Relaxed point defects in SrAl2O4 (Pnma)

Each is one defect in a periodic cell, named by the atoms that it adds and removes. Nearby atoms may have rearranged, and its site needn't be the most stable one. Unless it was free, the lattice is the bulk crystal's, which may come from another functional.

O in place of one Al atom (Al31O65Sr16, charge -1), loosely relaxed in r2SCAN:
112
Lattice="-9.2311 -5.8118 0 9.2311 -5.8118 0 0 -5.8118 10.5991" pbc="T T T"
O 0.998 -6.537 0.136
O 1 -3.651 0.133
O 0.98 -9.465 0.199
O 0.984 -0.732 0.171
O 3.924 -9.455 0.801
O -5.298 -6.534 0.8
O 3.973 -6.53 0.757
O 3.986 -3.657 0.757
Al -0.796 -9.386 1.024
Al 8.446 -6.633 1.005
Al -0.73 -3.66 1.046
Al -4.038 -7.998 1.145
Al 5.175 -8.001 1.135
Al -0.734 -6.531 1.053
Al 5.213 -5.097 1.133
Al -4.12 -5.087 1.172
O -2.743 -9.443 1.486
O 6.47 -6.567 1.479
O -2.774 -6.532 1.483
O -2.781 -3.636 1.508
Sr -6.971 -8.008 1.597
Sr 2.233 -7.991 1.662
Sr 2.242 -5.099 1.674
Sr 2.046 -10.927 2.064
O -0.427 -10.994 2.15
O -0.266 -7.995 2.214
O -0.249 -5.095 2.234
O -0.246 -2.221 2.197
O -4.773 -8.054 3.007
O 4.434 -7.953 3.014
O -4.835 -5.091 3.033
O 4.428 -5.089 3.028
Sr 6.865 -7.99 3.582
Sr -2.365 -7.913 3.598
Sr -2.354 -5.062 3.628
Sr -2.306 -10.819 3.709
O -7.106 -6.895 3.744
O 2.035 -9.188 3.78
O 1.885 -6.492 3.796
O 1.908 -3.729 3.797
O 0.058 -11.281 3.925
Al -5.289 -9.46 4.228
Al 3.864 -9.394 4.209
Al -8.439 -8.084 4.174
Al 0.617 -8.039 4.214
Al -5.332 -6.601 4.203
Al 3.914 -6.525 4.218
Al 0.624 -5.115 4.194
O -0.507 -12.463 4.371
O -0.605 -6.48 4.545
O -0.581 -3.609 4.519
O -0.778 -9.158 4.608
O 5.642 -9.425 5.138
O 5.682 -6.529 5.135
O -3.576 -9.439 5.163
O -3.597 -6.526 5.151
O 3.612 -10.891 5.43
O -5.586 -10.901 5.46
O -5.571 -8.03 5.484
O 3.653 -7.947 5.471
O 0.641 -13.777 6.071
O 0.526 -10.911 6.145
O 0.66 -7.941 6.122
O 0.66 -5.057 6.098
Al 5.317 -10.885 6.345
Al -3.876 -10.898 6.384
Al -0.608 -9.422 6.374
Al 8.665 -9.437 6.417
Al -3.869 -7.993 6.379
Al 5.339 -7.972 6.356
Al -0.571 -6.523 6.436
Al -0.551 -12.325 6.586
O -1.822 -13.776 6.808
O -1.907 -10.917 6.821
O -1.844 -5.059 6.808
Sr 2.38 -12.333 6.905
Sr 2.336 -9.445 6.896
O -1.877 -7.957 6.869
Sr -6.832 -9.434 6.99
Sr 2.394 -6.527 6.982
O -4.37 -12.35 7.567
O 4.839 -12.342 7.566
O -4.379 -9.452 7.58
O 4.846 -9.436 7.556
O 0.221 -12.358 8.34
O 0.233 -9.442 8.336
O 0.248 -15.246 8.353
O 0.236 -6.519 8.354
Sr -2.268 -9.458 8.914
Sr 6.978 -9.445 8.896
Sr -2.261 -6.534 8.911
Sr -2.302 -12.341 8.966
O 2.733 -13.805 9.092
O -6.498 -10.897 9.087
O 2.748 -10.902 9.059
O 2.739 -7.991 9.091
Al 0.729 -13.815 9.533
Al 4.017 -12.351 9.458
Al -5.245 -12.343 9.518
Al 0.721 -10.891 9.513
Al -5.232 -9.455 9.514
Al 4.018 -9.451 9.451
Al 0.716 -7.995 9.504
Al -8.471 -10.902 9.575
O -4.007 -13.802 9.839
O 5.248 -10.898 9.816
O -4.005 -8.004 9.834
O -4.025 -10.898 9.856
O -1.03 -13.794 10.401
O -1.025 -10.902 10.421
O -1.034 -8.02 10.391
O 8.198 -10.898 10.453

O in place of one Al atom (Al31O65Sr16, charge -3), loosely relaxed in r2SCAN:
112
Lattice="-9.2311 -5.8118 0 9.2311 -5.8118 0 0 -5.8118 10.5991" pbc="T T T"
O 1.001 -9.441 0.134
O 1.016 -3.647 0.119
O 1.003 -0.707 0.112
O 1.012 -6.525 0.157
O 3.912 -9.44 0.793
O -5.309 -6.52 0.796
O 3.954 -6.522 0.763
O 3.958 -3.647 0.754
Al -0.778 -9.439 0.973
Al 8.459 -6.537 0.952
Al -0.718 -3.634 1.007
Al -4.044 -7.993 1.141
Al 5.181 -7.985 1.132
Al -0.71 -6.533 1.061
Al 5.214 -5.083 1.139
Al -4.148 -5.072 1.171
O -2.77 -9.425 1.428
O 6.458 -6.545 1.429
O -2.776 -6.529 1.481
O -2.792 -3.633 1.47
Sr -6.988 -7.985 1.585
Sr 2.24 -7.997 1.658
Sr 2.242 -5.081 1.695
O -0.447 -10.875 1.976
O -0.253 -2.225 2.066
Sr 1.903 -10.902 2.167
O -0.242 -7.986 2.215
O -0.241 -5.084 2.233
O -4.733 -8.045 2.997
O 4.459 -7.944 3.008
O -4.816 -5.07 3.024
O 4.448 -5.078 3.013
Sr 6.938 -7.961 3.538
Sr -2.32 -7.962 3.598
Sr -2.333 -5.054 3.608
Sr -2.1 -10.858 3.659
O -7.037 -6.867 3.734
O 2.068 -9.165 3.783
O 1.895 -6.476 3.794
O 1.915 -3.696 3.794
O -0.235 -12.389 4.033
Al -5.234 -9.46 4.216
Al 3.901 -9.379 4.205
Al 0.638 -8.05 4.21
Al -8.398 -8.025 4.236
Al -5.281 -6.582 4.184
Al 3.957 -6.511 4.225
Al 0.624 -5.091 4.199
O -0.604 -6.491 4.536
O -0.568 -3.604 4.527
O -0.69 -9.253 4.603
O -1.234 -12.459 5.082
O -3.532 -9.45 5.144
O 5.675 -9.409 5.133
O -3.565 -6.524 5.117
O 5.61 -6.515 5.15
O -5.59 -10.865 5.45
O 3.653 -10.88 5.418
O -5.531 -8.024 5.463
O 3.662 -7.96 5.471
O 0.669 -13.774 6.101
O 0.677 -7.941 6.105
O 0.668 -5.055 6.089
O 0.569 -10.899 6.298
Al 5.345 -10.875 6.333
Al -3.837 -10.891 6.376
Al -0.573 -9.462 6.4
Al 8.661 -9.407 6.442
Al -3.84 -7.995 6.359
Al 5.375 -7.963 6.369
Al -0.552 -6.524 6.429
Al -0.527 -12.282 6.678
O -1.862 -7.953 6.839
O -1.847 -5.065 6.795
Sr 2.395 -12.317 6.878
Sr 2.345 -9.444 6.894
O -1.873 -13.837 6.991
O -1.931 -10.853 6.972
Sr -6.819 -9.428 6.967
Sr 2.41 -6.517 6.95
O 4.851 -12.336 7.535
O -4.382 -12.338 7.583
O -4.373 -9.427 7.565
O 4.833 -9.443 7.552
O 0.262 -15.23 8.311
O 0.253 -6.523 8.293
O 0.228 -12.37 8.397
O 0.233 -9.406 8.357
Sr -2.277 -9.438 8.933
Sr 6.95 -9.441 8.912
Sr -2.276 -6.53 8.868
Sr -2.314 -12.333 9.004
O -6.486 -10.882 9.049
O 2.739 -13.787 9.076
O 2.739 -10.898 9.052
O 2.742 -7.983 9.073
Al 0.727 -13.809 9.526
Al -5.253 -12.33 9.504
Al 4.005 -12.341 9.468
Al -8.497 -10.886 9.517
Al 0.728 -10.879 9.51
Al -5.243 -9.442 9.508
Al 4.005 -9.443 9.453
Al 0.705 -7.972 9.484
O -4.028 -13.793 9.838
O 5.218 -10.899 9.81
O -4.024 -7.988 9.829
O -4.037 -10.881 9.856
O 8.2 -10.895 10.248
O -1.03 -7.982 10.335
O -1.019 -13.791 10.412
O -1.014 -10.893 10.424

O in place of one Al atom (Al31O65Sr16, charge -5), loosely relaxed in r2SCAN:
112
Lattice="-9.2311 -5.8118 0 9.2311 -5.8118 0 0 -5.8118 10.5991" pbc="T T T"
O 0.991 -9.431 0.129
O 1.01 -6.544 0.124
O 1.006 -3.671 0.147
O 0.987 -0.734 0.106
O 3.904 -6.538 0.75
O 3.793 -9.461 0.769
O -5.311 -6.535 0.801
O 3.976 -3.671 0.753
Al -0.831 -9.462 0.928
Al -0.767 -3.772 0.933
Al -0.724 -6.59 1.042
Al -4.024 -7.989 1.141
Al 5.15 -8.008 1.153
Al -4.245 -5.064 1.175
Al 5.207 -5.102 1.159
Al 8.631 -6.758 1.298
O -2.803 -9.41 1.438
O -3.018 -3.739 1.412
O -2.778 -6.565 1.485
O 6.354 -6.554 1.481
Sr -6.923 -8.007 1.643
Sr 2.195 -8.018 1.673
Sr 2.221 -5.1 1.706
O -0.565 -10.83 1.975
O -0.935 -2.581 2.083
O -0.26 -7.999 2.197
O -0.248 -5.179 2.173
Sr 1.829 -10.898 2.301
O -8.594 -6.969 2.621
O -4.772 -8.002 3.034
O 4.395 -7.942 3.041
O 4.422 -5.07 3.039
O -4.86 -5.058 3.069
Sr -2.314 -5.001 3.523
Sr -2.324 -7.946 3.59
Sr -2.095 -10.866 3.71
Sr 6.839 -7.965 3.692
O 1.894 -6.446 3.832
O 1.964 -3.654 3.811
O 2.057 -9.123 3.879
O 2.269 -12.43 4.242
Al -5.282 -9.43 4.234
Al 3.929 -6.49 4.235
Al 0.645 -5.003 4.242
Al 0.737 -13.398 4.259
Al 3.888 -9.367 4.257
Al 0.637 -7.996 4.259
Al -5.226 -6.526 4.284
O -0.683 -9.217 4.616
O -0.591 -6.473 4.557
O -0.605 -3.659 4.575
O -0.764 -12.461 4.725
O -3.512 -9.449 5.138
O -3.522 -6.493 5.135
O 5.686 -9.397 5.172
O 5.65 -6.484 5.171
O -5.577 -10.869 5.474
O 3.736 -10.794 5.527
O -5.447 -8.048 5.538
O 3.679 -7.919 5.509
O 0.687 -13.784 6.127
O 0.673 -7.92 6.144
O 0.685 -5.055 6.123
O 0.583 -10.854 6.305
Al -3.845 -10.868 6.365
Al 5.402 -10.856 6.372
Al -0.555 -9.442 6.407
Al 8.693 -9.387 6.421
Al -3.801 -7.992 6.386
Al 5.367 -7.946 6.389
Al -0.557 -12.274 6.481
Al -0.562 -6.5 6.464
Sr 2.404 -12.293 6.835
O -1.846 -5.062 6.838
O -1.869 -13.786 6.878
O -1.918 -10.867 6.872
Sr 2.356 -9.426 6.931
O -1.863 -7.953 6.868
Sr -6.81 -9.41 6.967
Sr 2.407 -6.502 6.989
O -4.374 -12.333 7.583
O 4.893 -12.333 7.566
O -4.345 -9.445 7.57
O 4.853 -9.408 7.588
O 0.261 -15.213 8.293
O 0.237 -6.519 8.3
O 0.22 -12.367 8.358
O 0.237 -9.41 8.371
Sr -2.303 -12.34 8.933
Sr -2.302 -9.446 8.922
Sr 6.955 -9.406 8.86
O 2.74 -13.789 9.044
O -6.499 -10.893 9.041
O 2.744 -10.892 9.048
Sr -2.245 -6.534 8.999
O 2.755 -7.989 9.087
Al 0.723 -13.811 9.496
Al 4.005 -12.351 9.455
Al -5.254 -12.335 9.512
Al 0.74 -10.905 9.479
Al -5.279 -9.455 9.519
Al 4.026 -9.448 9.463
Al 0.681 -7.972 9.515
Al -8.537 -10.891 9.556
O -4.019 -13.785 9.846
O -4.067 -10.899 9.844
O 5.221 -10.903 9.817
O -4.05 -8.011 9.844
O 8.185 -10.79 10.195
O -1.007 -8.035 10.319
O -1.043 -13.785 10.384
O -1.036 -10.949 10.367

O in place of one Al atom (Al31O65Sr16, charge -2, atomic moments summing to 0.9 μB), loosely relaxed in r2SCAN:
112
Lattice="-9.2311 -5.8118 0 9.2311 -5.8118 0 0 -5.8118 10.5991" pbc="T T T"
O 1.009 -9.449 0.139
O 1.012 -3.638 0.14
O 0.998 -0.709 0.118
O 1.015 -6.524 0.161
O 3.953 -3.643 0.747
O 3.916 -9.439 0.798
O -5.315 -6.519 0.8
O 3.954 -6.517 0.751
Al -0.769 -9.439 0.969
Al 8.455 -6.525 0.954
Al -0.724 -3.629 1.029
Al -4.048 -7.988 1.144
Al 5.177 -7.981 1.128
Al -0.704 -6.535 1.068
Al 5.194 -5.078 1.1
Al -4.153 -5.072 1.181
O -2.782 -9.42 1.419
O 6.452 -6.54 1.432
O -2.782 -6.526 1.487
O -2.787 -3.619 1.497
Sr -6.989 -7.978 1.594
Sr 2.246 -7.99 1.66
Sr 2.245 -5.079 1.692
O -0.445 -10.873 1.985
Sr 1.924 -10.908 2.129
O -0.256 -2.209 2.109
O -0.239 -7.989 2.217
O -0.236 -5.085 2.248
O -4.756 -8.04 3.003
O 4.458 -7.942 3.007
O -4.829 -5.075 3.026
O 4.439 -5.076 3.012
Sr -2.234 -10.813 3.526
Sr 6.903 -7.973 3.564
Sr -2.322 -7.948 3.607
Sr -2.334 -5.056 3.614
O 2.07 -9.181 3.789
O -7.086 -6.856 3.772
O 1.902 -6.483 3.795
O 1.927 -3.71 3.81
O -0.317 -12.474 3.982
Al -5.243 -9.462 4.221
Al 3.89 -9.384 4.204
Al -8.378 -8.084 4.249
Al 0.63 -8.083 4.207
Al -5.298 -6.583 4.194
Al 3.945 -6.514 4.214
Al 0.628 -5.12 4.193
O -0.598 -6.504 4.538
O -0.56 -3.603 4.531
O -0.705 -9.286 4.583
O -1.049 -12.086 5.048
O -3.532 -9.452 5.139
O 5.674 -9.414 5.129
O -3.573 -6.525 5.123
O 5.683 -6.522 5.129
O -5.56 -10.889 5.45
O 3.645 -10.882 5.424
O -5.54 -8.03 5.468
O 3.678 -7.945 5.466
O 0.655 -13.757 6.089
O 0.669 -7.964 6.1
O 0.674 -5.063 6.085
O 0.556 -10.915 6.314
Al 5.343 -10.878 6.333
Al -3.82 -10.893 6.379
Al -0.602 -9.472 6.38
Al 8.674 -9.436 6.444
Al -3.841 -8 6.36
Al 5.366 -7.964 6.364
Al -0.548 -6.542 6.433
Al -0.515 -12.332 6.751
O -1.864 -7.967 6.831
O -1.838 -5.066 6.791
O -1.825 -13.805 6.915
Sr 2.41 -12.319 6.894
Sr 2.344 -9.45 6.894
O -1.929 -10.881 6.978
Sr -6.807 -9.44 6.971
Sr 2.412 -6.524 6.95
O 4.852 -12.337 7.536
O 4.843 -9.434 7.543
O -4.365 -12.345 7.563
O -4.368 -9.431 7.564
O 0.264 -15.23 8.303
O 0.249 -6.531 8.292
O 0.234 -12.381 8.415
O 0.237 -9.418 8.368
Sr -2.276 -9.442 8.937
Sr 6.953 -9.426 8.893
Sr -2.279 -6.531 8.866
Sr -2.331 -12.328 9.031
O -6.488 -10.887 9.047
O 2.741 -13.789 9.073
O 2.738 -10.895 9.052
O 2.74 -7.982 9.071
Al 4.002 -9.438 9.447
Al 0.739 -13.818 9.54
Al -5.264 -12.329 9.512
Al 4.01 -12.341 9.458
Al -8.494 -10.89 9.516
Al 0.734 -10.873 9.527
Al -5.24 -9.443 9.51
Al 0.709 -7.977 9.49
O -4.035 -13.789 9.84
O 5.222 -10.891 9.797
O -4.021 -7.989 9.83
O -4.042 -10.882 9.862
O 8.196 -10.889 10.246
O -1.015 -13.792 10.412
O -1.012 -10.892 10.44
O -1.029 -7.982 10.359

O in place of one Al atom (Al31O65Sr16, charge -4, atomic moments summing to 0.9 μB), loosely relaxed in r2SCAN:
112
Lattice="-9.2311 -5.8118 0 9.2311 -5.8118 0 0 -5.8118 10.5991" pbc="T T T"
O 0.991 -6.528 0.146
O 0.947 -0.73 0.131
O 0.968 -9.451 0.159
O 0.959 -3.631 0.152
O 3.861 -9.446 0.794
O -5.287 -6.519 0.806
O 3.904 -6.528 0.761
O 3.98 -3.665 0.759
Al -0.822 -3.704 0.936
Al -0.818 -9.432 0.985
Al 8.382 -6.54 0.986
Al -4.011 -7.978 1.149
Al 5.159 -7.985 1.143
Al -0.738 -6.548 1.053
Al -4.195 -5.055 1.191
Al 5.196 -5.082 1.164
O -2.786 -9.402 1.447
O 6.372 -6.514 1.422
O -2.904 -3.694 1.437
O -2.764 -6.541 1.501
Sr -6.911 -7.995 1.584
Sr 2.209 -8.026 1.66
Sr 2.204 -5.079 1.704
O -0.882 -2.294 1.942
O -0.549 -10.848 2.013
O -0.259 -7.975 2.209
O -0.284 -5.085 2.181
Sr 1.775 -10.975 2.338
O -8.619 -7.199 2.725
O -4.769 -8.005 3.027
O 4.431 -7.939 3.029
O 4.432 -5.075 3.034
O -4.844 -5.06 3.06
Sr -2.323 -7.962 3.602
Sr -2.311 -5.033 3.587
Sr 6.875 -7.961 3.672
Sr -2.057 -10.894 3.766
O 2.067 -9.137 3.837
O 1.894 -6.454 3.814
O 1.977 -3.672 3.845
O 2.227 -12.481 4.184
Al -5.284 -9.443 4.231
Al 3.895 -9.371 4.237
Al 0.653 -7.997 4.241
Al 3.948 -6.5 4.229
Al -5.245 -6.545 4.268
Al 0.67 -5.019 4.253
Al -8.498 -7.77 4.367
O -0.579 -6.466 4.548
O -0.658 -9.224 4.607
O -0.549 -3.612 4.552
O -0.741 -12.514 4.767
O -3.52 -9.455 5.135
O -3.538 -6.506 5.132
O 5.69 -9.405 5.162
O 5.665 -6.505 5.166
O -5.568 -10.886 5.474
O 3.714 -10.812 5.498
O -5.471 -8.05 5.527
O 3.684 -7.931 5.495
O 0.69 -7.92 6.129
O 0.687 -5.055 6.125
O 0.702 -13.822 6.203
O 0.598 -10.862 6.308
Al -3.844 -10.882 6.36
Al 5.374 -10.858 6.359
Al -0.534 -9.444 6.402
Al -3.821 -8 6.366
Al 5.38 -7.958 6.388
Al -0.542 -6.509 6.449
Al -0.549 -12.277 6.506
Al 8.684 -9.404 6.453
O -1.855 -7.955 6.836
O -1.837 -5.058 6.811
O -1.868 -13.814 6.907
Sr 2.399 -12.307 6.853
O -1.909 -10.876 6.856
Sr 2.363 -9.423 6.931
Sr -6.797 -9.426 6.993
Sr 2.42 -6.518 6.991
O 4.864 -12.332 7.544
O -4.366 -12.335 7.585
O -4.35 -9.446 7.565
O 4.858 -9.418 7.583
O 0.242 -15.246 8.34
O 0.248 -6.51 8.299
O 0.212 -12.365 8.375
O 0.238 -9.407 8.357
Sr -2.294 -12.343 8.94
Sr -2.301 -9.457 8.88
Sr 6.959 -9.432 8.904
Sr -2.296 -6.526 8.872
O 2.727 -13.794 9.078
O -6.492 -10.891 9.069
O 2.729 -10.886 9.065
O 2.76 -7.982 9.106
Al 0.71 -13.808 9.517
Al -5.239 -12.328 9.521
Al 3.987 -12.343 9.478
Al 0.719 -10.889 9.491
Al -5.26 -9.45 9.535
Al 4.022 -9.443 9.467
Al 0.654 -7.967 9.503
Al -8.519 -10.895 9.559
O 5.209 -10.9 9.814
O -4.045 -7.997 9.835
O -4.009 -13.785 9.852
O -4.046 -10.889 9.856
O -1.075 -7.996 10.22
O 8.162 -10.893 10.268
O -1.045 -13.789 10.403
O -1.049 -10.92 10.374

Sr in place of one O atom (Al32O63Sr17, charge +2), loosely relaxed in r2SCAN:
112
Lattice="-9.2311 -5.8118 0 9.2311 -5.8118 0 0 -5.8118 10.5991" pbc="T T T"
O 1.012 -9.392 0.136
O 0.99 -3.762 0.059
O 1.035 -0.738 0.149
O 0.831 -6.551 0.181
O 3.955 -3.724 0.704
O 3.973 -9.43 0.767
O -5.275 -6.563 0.751
O 4.043 -6.58 0.914
Al -0.733 -9.46 1.081
Al -4.067 -8.042 1.104
Al -0.836 -6.56 1.109
Al 8.531 -6.549 1.087
Al -4.048 -5.104 1.133
Al 5.237 -5.134 1.105
Al -0.814 -3.623 1.1
Al 5.217 -8.006 1.187
O -2.776 -9.48 1.465
O -2.786 -6.568 1.503
O 6.54 -6.551 1.516
O -2.762 -3.628 1.536
Sr -6.994 -8.029 1.618
Sr 2.243 -10.901 1.674
Sr 2.233 -8 1.698
Sr 2.167 -5.069 2.121
O -0.301 -5.077 2.242
O -0.212 -10.893 2.261
O -0.266 -7.997 2.26
O -0.208 -2.204 2.255
O -4.863 -8.027 2.991
O 4.41 -8.002 3.046
O -4.845 -5.091 2.989
O 4.395 -5.08 3.08
Sr -2.356 -10.894 3.604
Sr -2.373 -7.995 3.579
Sr 6.897 -7.982 3.62
Sr -2.375 -5.077 3.59
O 1.878 -12.349 3.781
O 1.862 -9.436 3.794
O 1.816 -6.551 3.878
O 1.829 -3.606 3.887
Al 0.589 -10.887 4.149
Al 3.941 -9.441 4.204
Al -8.629 -7.972 4.186
Al 0.568 -7.991 4.179
Al -5.313 -6.538 4.183
Al -5.279 -9.429 4.256
Al 3.972 -6.547 4.258
Al 0.509 -5.069 4.304
O -0.621 -12.343 4.499
O -0.638 -9.437 4.507
O -0.659 -6.519 4.53
O -0.644 -3.619 4.554
O -3.567 -9.448 5.123
O 5.672 -9.432 5.084
O -3.569 -6.538 5.055
O 5.669 -6.52 5.134
O 3.669 -10.892 5.425
O -5.578 -7.977 5.433
O 3.656 -7.98 5.438
O -5.602 -10.88 5.461
O 0.624 -13.769 6.087
O 0.608 -10.891 6.055
O 0.604 -7.974 6.063
O 0.619 -5.062 6.125
Al 5.436 -10.877 6.287
Al -3.81 -8 6.28
Al 5.396 -7.964 6.316
Al -0.617 -12.33 6.381
Al -3.889 -10.888 6.362
Al -0.619 -9.432 6.386
Al 8.637 -9.405 6.442
Al -0.597 -6.536 6.4
O -1.853 -13.776 6.797
O -1.876 -10.895 6.792
Sr 2.349 -9.423 6.829
O -1.861 -7.988 6.767
O -1.848 -5.075 6.799
Sr 2.385 -12.317 6.873
Sr 2.376 -6.525 6.92
Sr -6.845 -9.405 6.962
O 5.058 -12.393 7.435
O -4.395 -12.327 7.544
O -4.376 -9.42 7.545
O 5.001 -9.374 7.47
O 0.219 -15.205 8.343
O 0.124 -9.418 8.286
O 0.279 -6.523 8.329
O 0.179 -12.3 8.364
Sr -2.317 -9.444 8.844
Sr -2.351 -12.387 8.879
Sr 7 -9.498 8.94
Sr -2.033 -6.558 8.923
O 2.961 -13.648 9.038
O 2.735 -7.885 9.012
Al 4.493 -12.607 9.087
O -6.503 -10.828 9.09
Al 4.131 -9.261 9.106
Al 0.204 -10.818 9.45
Al -5.258 -12.297 9.469
Al -8.463 -10.875 9.53
Al -5.202 -9.465 9.5
Al 0.751 -7.974 9.493
Al 0.529 -13.8 9.564
O -3.998 -13.806 9.8
O 5.261 -11.059 9.77
O -4.019 -10.903 9.826
O -3.84 -8.064 9.877
Sr 2.662 -11.216 10.165
O -1.112 -13.825 10.449
O -0.964 -8.026 10.441
O -0.965 -16.712 10.451
O -1.227 -10.887 10.461

Sr in place of one O atom (Al32O63Sr17, charge +4), loosely relaxed in r2SCAN:
112
Lattice="-9.2311 -5.8118 0 9.2311 -5.8118 0 0 -5.8118 10.5991" pbc="T T T"
O 1.047 -9.447 0.152
O -8.184 -6.537 0.152
O 1.075 -6.549 0.287
O 1.075 -3.623 0.286
O 4.055 -9.449 0.76
O -5.177 -6.534 0.76
O 4.016 -6.543 0.787
O 4.015 -3.628 0.787
Al -0.679 -9.424 1.02
Al 8.552 -6.559 1.02
Al -4.007 -7.986 1.065
Al 5.225 -7.997 1.065
Al -0.653 -6.534 1.13
Al -3.938 -5.086 1.081
Al 5.211 -5.085 1.056
Al -0.653 -3.638 1.13
Sr 2.365 -10.896 1.541
O -2.745 -9.436 1.468
O -2.725 -6.531 1.507
O 6.486 -6.548 1.469
O -2.725 -3.641 1.507
Sr -6.957 -7.958 1.694
Sr 2.275 -8.026 1.695
Sr 2.284 -5.085 1.724
O -0.252 -10.898 2.179
O -0.224 -8.036 2.322
O -0.224 -2.135 2.322
O -0.211 -5.085 2.36
O -4.871 -8.005 3.078
O 4.361 -7.978 3.078
O -4.885 -5.086 3.097
O 4.365 -5.086 3.081
Sr -2.472 -10.897 3.404
Sr 6.815 -8.06 3.468
Sr -2.416 -7.922 3.468
Sr -2.387 -5.085 3.695
O 1.789 -12.31 3.798
Al 0.554 -10.897 3.752
O 1.79 -9.484 3.797
O 1.865 -6.54 3.819
O 1.865 -3.63 3.819
Al -5.489 -9.43 4.172
Al -8.627 -8.004 4.225
Al 0.604 -7.979 4.224
Al 3.744 -6.553 4.173
Al 0.539 -5.085 4.165
Al 3.882 -9.468 4.251
Al -5.348 -6.516 4.252
O -0.645 -12.19 4.581
O -0.644 -9.605 4.579
O -0.668 -6.59 4.562
O -0.667 -3.581 4.562
O 5.574 -9.461 5.17
O -3.656 -6.521 5.17
O -3.348 -12.355 5.265
O -3.344 -9.439 5.268
O -5.559 -10.897 5.434
O 3.463 -10.898 5.533
O -5.589 -8.056 5.465
O 3.64 -7.928 5.466
Al -1.71 -12.497 5.939
Al -1.705 -9.295 5.94
O 0.637 -5.085 6.045
O 0.66 -13.774 6.066
O 0.657 -8.022 6.066
Al 5.397 -10.897 6.422
Al 5.272 -8.069 6.424
Al -3.958 -7.913 6.424
Al -4.057 -10.896 6.458
Al 8.691 -9.436 6.463
Al -0.541 -6.545 6.463
Sr 0.446 -10.899 6.622
O -1.867 -10.897 6.832
O -1.85 -5.085 6.819
O -1.989 -13.918 6.871
O -1.989 -7.874 6.872
Sr -6.893 -9.474 6.989
Sr 2.337 -6.508 6.988
Sr 2.563 -12.518 7.118
Sr 2.558 -9.281 7.116
O -4.383 -12.359 7.565
O 4.87 -12.333 7.603
O 4.869 -9.461 7.603
O -4.383 -9.434 7.565
O 0.251 -15.241 8.328
O 0.251 -6.554 8.328
O 0.432 -12.288 8.486
O 0.431 -9.508 8.485
Sr -2.139 -12.357 9.018
Sr 7.023 -9.455 8.958
Sr -2.139 -9.438 9.018
Sr -2.209 -6.528 8.959
O 2.81 -13.819 9.139
O -6.435 -10.898 9.095
O 2.823 -10.897 9.129
O 2.81 -7.975 9.137
Al -5.158 -12.345 9.46
Al 4.077 -12.347 9.526
Al -8.495 -10.898 9.521
Al -5.157 -9.449 9.461
Al 4.077 -9.447 9.526
Al 0.799 -13.786 9.574
Al 0.799 -8.009 9.573
Al 0.854 -10.898 9.691
O -3.931 -13.801 9.809
O -3.916 -10.898 9.795
O 5.288 -10.897 9.826
O -3.931 -7.994 9.809
O -0.975 -16.709 10.431
O -0.949 -13.785 10.473
O -0.939 -10.897 10.528
O -0.948 -8.01 10.473

Sr in place of one O atom (Al32O63Sr17, charge -2), loosely relaxed in r2SCAN:
112
Lattice="-9.2311 -5.8118 0 9.2311 -5.8118 0 0 -5.8118 10.5991" pbc="T T T"
O 0.965 -9.486 0.214
O 0.936 -6.721 0.215
O -8.245 -6.505 0.209
O 1.004 -3.481 0.214
O 3.941 -9.421 0.775
O -5.28 -6.547 0.779
Al -0.686 -6.561 1.021
O 4.075 -6.519 1.03
O 4.05 -3.67 0.982
Al -0.64 -3.627 1.014
Al -0.732 -9.46 1.107
Al -4.053 -8.029 1.122
Al 5.185 -7.963 1.122
Al 8.51 -6.537 1.113
Al -4.085 -5.078 1.111
Al 5.271 -5.093 1.14
O -2.792 -6.544 1.461
O -2.811 -3.63 1.464
O -2.705 -9.457 1.557
O 6.55 -6.54 1.56
Sr 2.213 -10.89 1.721
Sr -6.967 -7.98 1.687
Sr 2.252 -7.98 1.689
O -0.241 -5.086 2.213
Sr 2.279 -5.045 2.163
O -0.23 -10.903 2.319
O -0.232 -8.003 2.307
O -0.212 -2.182 2.309
O -4.884 -5.084 3.018
O -4.846 -7.977 3.082
O 4.386 -8.014 3.097
O 4.439 -5.08 3.191
Sr -2.376 -5.082 3.5
Sr -2.355 -7.99 3.583
Sr 6.877 -7.998 3.587
Sr -2.347 -10.899 3.654
O 1.854 -12.341 3.829
O 1.854 -9.451 3.826
O 1.832 -6.562 3.891
O 1.834 -3.6 3.919
Al 0.58 -10.9 4.217
Al -8.653 -7.981 4.188
Al 0.578 -8.006 4.182
Al 3.912 -9.453 4.259
Al -5.238 -9.415 4.309
Al 3.989 -6.565 4.3
Al -5.317 -6.526 4.259
Al 0.512 -5.087 4.263
O -0.646 -12.359 4.541
O -0.644 -9.441 4.54
O -0.66 -6.519 4.51
O -0.661 -3.656 4.516
O 5.673 -9.466 5.034
O -3.556 -6.514 5.018
O -3.546 -9.439 5.145
O 5.68 -6.541 5.146
O -5.575 -10.894 5.506
O 3.658 -10.9 5.49
O -5.552 -7.968 5.493
O 3.671 -8.007 5.493
O 0.606 -13.835 6.059
O 0.556 -10.899 6.11
O 0.617 -7.962 6.051
O 0.629 -5.089 6.078
Al 5.49 -10.888 6.269
Al -3.78 -7.991 6.308
Al 5.436 -7.985 6.317
Al -0.653 -12.398 6.431
Al -3.872 -10.894 6.413
Al -0.644 -9.4 6.429
Al 8.635 -9.449 6.412
Al -0.591 -6.536 6.398
O -1.888 -13.824 6.714
O -1.87 -7.974 6.706
O -1.928 -10.895 6.831
O -1.81 -5.082 6.753
Sr -6.872 -9.442 6.939
Sr 2.365 -6.539 6.937
Sr 2.332 -9.469 7.035
Sr 2.32 -12.342 7.053
O 5.258 -12.363 7.41
O 5.18 -9.409 7.435
O -4.375 -12.355 7.549
O -4.375 -9.418 7.544
O -0.097 -12.553 8.241
O -0.078 -9.242 8.245
O 0.196 -15.316 8.329
O 0.229 -6.489 8.332
Sr 7.128 -9.446 8.925
Sr -2.047 -6.56 8.929
O 2.504 -14.089 9.038
Sr -2.379 -12.376 8.969
Al 4.423 -12.306 8.984
Al 0.351 -10.898 8.976
Sr -2.379 -9.42 8.969
Al 4.319 -9.428 9.049
O 2.563 -7.701 9.023
O -6.529 -10.888 9.111
Al 0.703 -13.878 9.538
Al -5.336 -12.333 9.49
Al -8.474 -10.898 9.548
Al -5.353 -9.416 9.493
Al 0.75 -7.936 9.538
O -4.021 -13.823 9.819
O -4.079 -10.889 9.828
O -4.014 -7.959 9.809
O 5.446 -10.917 9.863
Sr 2.63 -10.994 10.27
O -1.015 -10.893 10.351
O -1.009 -16.719 10.487
O -1.081 -13.845 10.484
O -1.039 -7.978 10.49
